Relaxed point defects in CdZn2O3 (R3m)

Each is one defect in a periodic cell, named by the atoms that it adds and removes. Nearby atoms may have rearranged, and its site needn't be the most stable one. Unless it was free, the lattice is the bulk crystal's, which may come from another functional.

Li in place of one Zn atom (Cd12LiO36Zn23, charge +1), loosely relaxed in r2SCAN+rVV10:
72
Lattice="-4.9139 8.5111 0 -6.5518 1.8914 -8.0159 -9.8278 -5.6741 0" pbc="T T T"
O -16.413 1.862 -7.991
O -9.921 7.43 -7.954
O -14.905 -0.978 -7.898
O -11.571 -0.916 -7.928
O -6.574 1.876 -7.93
O -13.042 1.991 -7.9
O -18.053 4.69 -7.915
O -14.779 4.73 -7.879
O -13.055 7.483 -7.896
Cd -16.649 -1.891 -6.954
Cd -14.719 0.973 -6.992
Cd -13.208 -1.911 -6.918
Cd -18.028 0.889 -6.936
Cd -11.437 0.972 -6.857
Cd -8.249 0.957 -6.938
Cd -19.696 3.703 -6.94
Cd -16.404 3.733 -6.903
Cd -13.086 3.874 -6.9
Cd -14.819 6.666 -6.929
Cd -11.469 6.548 -6.802
O -16.441 0.005 -5.265
O -11.369 -2.811 -5.17
O -13.041 0.049 -5.247
O -9.762 0.032 -5.177
O -17.969 2.815 -5.192
O -14.718 2.826 -5.188
O -11.491 2.857 -5.205
O -12.998 5.654 -5.216
O -9.839 5.733 -5.177
O -6.5 0.05 -5.098
O -8.058 2.823 -5.068
O -14.628 -2.814 -4.959
Zn -14.749 -0.81 -4.565
Zn -11.449 -0.914 -4.451
Zn -9.793 1.993 -4.496
Zn -12.958 -3.833 -4.448
Zn -8.154 -0.921 -4.411
Zn -16.331 1.85 -4.436
Zn -13.085 1.905 -4.402
Zn -6.45 1.926 -4.391
Zn -14.683 4.709 -4.443
Zn -11.363 4.678 -4.397
Zn -8.229 4.73 -4.441
Zn -9.78 7.581 -4.413
Li -4.586 3.099 -2.674
O -4.808 4.937 -2.675
O -9.742 -3.807 -2.525
O -8.138 -0.965 -2.486
O -4.877 -0.969 -2.499
O -11.413 -0.925 -2.536
O -3.133 1.822 -2.521
O -13.04 1.921 -2.485
O -9.792 1.918 -2.548
O -11.421 4.73 -2.478
O -8.148 4.737 -2.502
O -6.463 7.489 -2.52
O -6.511 1.854 -2.286
Zn -11.336 -2.814 -1.924
Zn -3.17 -0.127 -1.94
Zn -13.053 0.024 -1.854
Zn -9.79 0.03 -1.879
Zn -8.144 -2.871 -1.793
Zn -6.496 -0.137 -1.764
Zn -14.701 2.809 -1.83
Zn -11.424 2.841 -1.812
Zn -8.263 2.904 -1.767
Zn -6.43 5.568 -1.816
Zn -9.779 5.663 -1.812
O -5.76 2.718 -1.27
Cd -3.87 2.057 -0.213
O -3.311 0.013 -0.006
O -1.912 2.819 -0.024

Li in place of one Zn atom (Cd25LiO75Zn49, charge -1), relaxed in r2SCAN+rVV10:
150
Lattice="-8.1898 -4.7284 8.0159 0 9.4568 8.0159 -8.1898 4.7284 -8.0159" pbc="T T T"
O -8.191 4.729 -8.007
Li -8.198 4.718 -4.475
O -8.191 4.727 -2.596
O -13.113 1.885 -2.542
O -9.833 1.885 -2.548
O -6.547 1.886 -2.547
O -3.267 1.885 -2.54
O -11.473 4.725 -2.548
O -4.907 4.726 -2.546
O -9.83 7.571 -2.547
O -6.549 7.571 -2.546
O -8.19 10.411 -2.54
Zn -11.467 2.835 -1.883
Zn -4.912 2.836 -1.88
Zn -8.19 2.887 -1.918
Zn -9.784 5.648 -1.918
Zn -6.597 5.648 -1.918
Zn -8.19 8.511 -1.881
O -9.838 -0.009 0.027
O -6.547 -0.009 0.028
O -11.493 2.823 0.026
O -8.192 2.828 0.006
O -4.89 2.823 0.029
O -13.118 5.671 0.027
O -9.839 5.68 0.005
O -6.544 5.68 0.006
O -3.264 5.673 0.03
O -11.473 8.523 0.028
O -8.191 8.541 0.028
O -4.911 8.526 0.029
Cd -9.836 1.892 1.041
Cd -6.548 1.892 1.041
Cd -11.47 4.723 1.041
Cd -8.191 4.729 1.019
Cd -4.912 4.724 1.042
Cd -9.827 7.571 1.04
Cd -6.556 7.571 1.042
Cd -13.132 1.876 1.057
Cd -3.25 1.876 1.058
Cd -8.191 10.434 1.059
O -14.685 0.977 2.743
O -1.687 0.974 2.747
O -8.19 12.24 2.749
O -11.447 0.943 2.811
O -8.189 0.945 2.803
O -4.929 0.942 2.81
O -13.096 3.799 2.811
O -9.824 3.784 2.8
O -6.553 3.784 2.8
O -3.28 3.798 2.811
O -11.465 6.62 2.803
O -8.189 6.618 2.8
O -4.913 6.62 2.804
O -9.837 9.445 2.811
O -6.541 9.446 2.811
Zn -13.131 0.017 3.55
Zn -3.247 0.016 3.547
Zn -14.74 2.802 3.549
Zn -11.47 2.834 3.544
Zn -8.189 2.836 3.545
Zn -4.908 2.833 3.543
Zn -1.637 2.802 3.549
Zn -9.827 5.674 3.545
Zn -6.551 5.674 3.545
Zn -8.189 8.517 3.544
Zn -9.799 11.365 3.548
Zn -6.58 11.367 3.549
Zn -9.826 0 3.555
Zn -6.551 -0.001 3.554
Zn -13.103 5.674 3.555
Zn -3.275 5.674 3.555
Zn -11.465 8.511 3.554
Zn -4.913 8.512 3.555
O -8.19 -2.839 5.457
O -9.823 -0.002 5.474
O -6.556 -0.002 5.472
O -11.464 2.837 5.467
O -8.191 2.835 5.466
O -4.917 2.836 5.466
O -13.103 5.678 5.473
O -9.829 5.672 5.466
O -6.553 5.672 5.466
O -3.278 5.676 5.473
O -14.744 8.51 5.457
O -11.469 8.507 5.472
O -8.19 8.507 5.466
O -4.912 8.507 5.473
O -1.638 8.51 5.459
Zn -9.82 -1.896 6.149
Zn -6.56 -1.895 6.147
Zn -11.469 0.942 6.14
Zn -8.189 0.943 6.147
Zn -4.91 0.941 6.138
Zn -13.108 3.78 6.14
Zn -9.83 3.78 6.139
Zn -6.552 3.78 6.138
Zn -3.273 3.779 6.138
Zn -14.741 6.628 6.149
Zn -11.467 6.62 6.147
Zn -8.191 6.619 6.138
Zn -4.914 6.619 6.146
Zn -1.64 6.627 6.148
Zn -13.111 9.451 6.146
Zn -9.829 9.461 6.138
Zn -6.552 9.461 6.138
Zn -3.27 9.451 6.148
O -9.8 -1.899 8.045
O -6.583 -1.899 8.043
O -8.19 0.946 8.05
O -9.827 3.784 8.042
O -6.554 3.783 8.042
O -11.467 6.621 8.049
O -8.192 6.619 8.042
O -4.917 6.619 8.048
O -1.648 6.647 8.045
O -14.736 6.651 8.045
O -13.126 9.436 8.042
O -3.258 9.436 8.044
Cd -8.191 -2.87 9.125
Cd -9.824 -0.014 9.08
Cd -6.557 -0.015 9.08
Cd -11.468 2.838 9.07
Cd -8.191 2.834 9.075
Cd -4.915 2.835 9.069
Cd -13.115 5.687 9.08
Cd -9.832 5.675 9.074
Cd -6.553 5.674 9.073
Cd -3.27 5.685 9.079
Cd -14.772 8.529 9.125
Cd -11.482 8.515 9.08
Cd -8.193 8.512 9.069
Cd -4.903 8.513 9.078
Cd -1.612 8.527 9.121
O -8.189 -0.938 10.835
O -9.826 1.892 10.823
O -6.551 1.893 10.822
O -11.463 4.728 10.823
O -8.189 4.728 10.815
O -4.915 4.728 10.821
O -13.095 7.561 10.835
O -9.826 7.564 10.822
O -6.552 7.563 10.821
O -3.284 7.56 10.832
Zn -8.188 0.941 11.575
Zn -9.828 3.782 11.562
Zn -6.55 3.782 11.561
Zn -11.468 6.622 11.575
Zn -8.189 6.62 11.561
Zn -4.91 6.621 11.573
Zn -8.19 4.728 14.152
